Relaxed structures: Fm-3m RbF(100) on Aem2 Bi2TeO5(100)

3 cells of RbF(100) on 1 of Bi2TeO5(100), with [001] along [001]; the film is strained by −1.7% and −1.9% in the plane and +1.0% along its normal. The learned potential PET-MAD placed the film on the substrate, for up to three pairs of terminations. DFT then relaxed up to 6 Å on each side of the interface, with the rest of the substrate held and the rest of the film rigid, and the same atoms of each slab alone.

The interface (16 Bi, 21 F, 40 O, 21 Rb and 8 Te atoms), relaxed in r2SCAN+rVV10:
106
Lattice="5.4944 0 0 2.7472 8.2197 0 0 0 53.76" pbc="T T F"
O 1.599 2.393 6.526
O 7.108 5.812 6.528
Bi 5.737 4.11 7.109
Te 2.973 1.324 7.223
Te 2.977 6.899 7.221
O 4.063 2.601 8.064
O 4.079 5.635 8.067
O 7.615 7.555 8.748
O 2.122 0.672 8.755
O 6.392 4.103 9.047
Bi 2.832 4.109 10.086
Bi 5.724 1.394 10.211
Bi 5.724 6.827 10.212
O 1.771 2.643 11.263
O 7.265 5.577 11.263
O 1.351 0 11.473
O 4.098 0 11.473
O 4.518 2.643 11.682
O 4.518 5.577 11.682
Bi 2.979 1.397 12.735
Bi 2.979 6.823 12.735
Bi 5.573 4.11 12.861
O 3.633 4.11 13.882
O 4.872 0.735 14.204
O 4.872 7.485 14.204
O 1.323 2.611 14.884
O 6.817 5.608 14.884
Te 5.772 1.31 15.728
Te 5.772 6.91 15.728
Bi 2.903 4.11 15.811
O 4.426 2.386 16.476
O 4.426 5.833 16.476
O 1.679 2.386 17.991
O 7.174 5.833 17.991
Te 3.025 1.31 18.738
Bi 5.65 4.11 18.656
Te 3.025 6.91 18.738
O 4.07 2.611 19.582
O 4.07 5.608 19.582
O 2.125 0.735 20.262
O 7.62 7.485 20.262
O 6.38 4.11 20.585
Bi 2.825 4.11 21.606
Bi 5.727 1.397 21.731
Bi 5.727 6.823 21.731
O 1.771 2.643 22.784
O 7.265 5.577 22.784
O 1.351 0 22.994
O 4.098 0 22.994
O 4.526 2.651 23.206
O 4.525 5.567 23.203
Bi 2.977 1.394 24.252
Bi 2.977 6.824 24.253
Bi 5.553 4.11 24.387
O 3.635 4.109 25.406
O 4.905 0.736 25.673
O 4.907 7.479 25.67
O 1.402 2.532 26.503
O 6.904 5.692 26.507
Te 5.74 1.272 27.251
Te 5.74 6.948 27.251
Bi 2.997 4.11 27.363
O 4.427 2.419 27.926
O 4.431 5.796 27.926
Rb 5.798 4.11 30.182
F 0.576 1.358 30.287
F 3.037 4.111 30.287
F 6.074 6.863 30.286
Rb 3.283 1.377 30.356
Rb 3.287 6.844 30.356
Rb 0.484 1.381 33.102
F 3.234 1.368 33.132
Rb 3.152 4.111 33.089
F 5.891 4.111 33.054
Rb 5.981 6.84 33.101
F 3.236 6.854 33.132
F 0.461 1.372 35.915
Rb 3.208 1.372 35.915
F 3.208 4.112 35.915
Rb 5.955 4.112 35.915
Rb 3.208 6.852 35.915
F 5.955 6.852 35.915
Rb 0.461 1.372 38.737
F 3.208 1.372 38.737
Rb 3.208 4.112 38.737
F 5.955 4.112 38.737
F 3.208 6.852 38.737
Rb 5.955 6.852 38.737
F 0.461 1.372 41.559
Rb 3.208 1.372 41.559
F 3.208 4.112 41.559
Rb 5.955 4.112 41.559
Rb 3.208 6.852 41.559
F 5.955 6.852 41.559
Rb 0.469 1.379 44.376
F 3.211 1.378 44.409
Rb 3.216 4.119 44.376
F 5.958 4.118 44.409
F 3.211 6.858 44.409
Rb 5.963 6.859 44.376
F 0.458 1.372 47.149
F 3.205 4.112 47.149
F 5.953 6.851 47.149
Rb 3.207 1.372 47.21
Rb 5.954 4.112 47.21
Rb 3.207 6.852 47.21

The strained slab of Fm-3m RbF(100) alone (21 F and 21 Rb atoms), relaxed in r2SCAN+rVV10:
42
Lattice="5.4944 0 0 2.7472 8.2197 0 0 0 30.24" pbc="T T F"
Rb 3.209 1.373 6.647
Rb 5.956 4.113 6.647
Rb 3.209 6.853 6.647
F 0.461 1.373 6.707
F 3.208 4.113 6.707
F 5.955 6.853 6.707
Rb 0.463 1.373 9.483
F 3.208 1.374 9.453
Rb 3.21 4.113 9.483
F 5.955 4.114 9.453
F 3.208 6.853 9.453
Rb 5.957 6.853 9.483
F 0.463 1.373 12.299
Rb 3.211 1.373 12.299
F 3.211 4.112 12.299
Rb 5.958 4.112 12.299
Rb 3.211 6.852 12.299
F 5.958 6.852 12.299
Rb 0.463 1.373 15.121
F 3.211 1.373 15.121
Rb 3.211 4.112 15.121
F 5.958 4.112 15.121
F 3.211 6.852 15.121
Rb 5.958 6.852 15.121
F 0.463 1.373 17.943
Rb 3.211 1.373 17.943
F 3.211 4.112 17.943
Rb 5.958 4.112 17.943
Rb 3.211 6.852 17.943
F 5.958 6.852 17.943
Rb 0.471 1.38 20.759
F 3.213 1.379 20.793
Rb 3.218 4.12 20.759
F 5.96 4.119 20.793
F 3.213 6.859 20.793
Rb 5.965 6.86 20.759
F 0.461 1.372 23.533
F 3.208 4.112 23.533
F 5.955 6.852 23.533
Rb 3.209 1.373 23.593
Rb 5.956 4.113 23.593
Rb 3.209 6.853 23.593
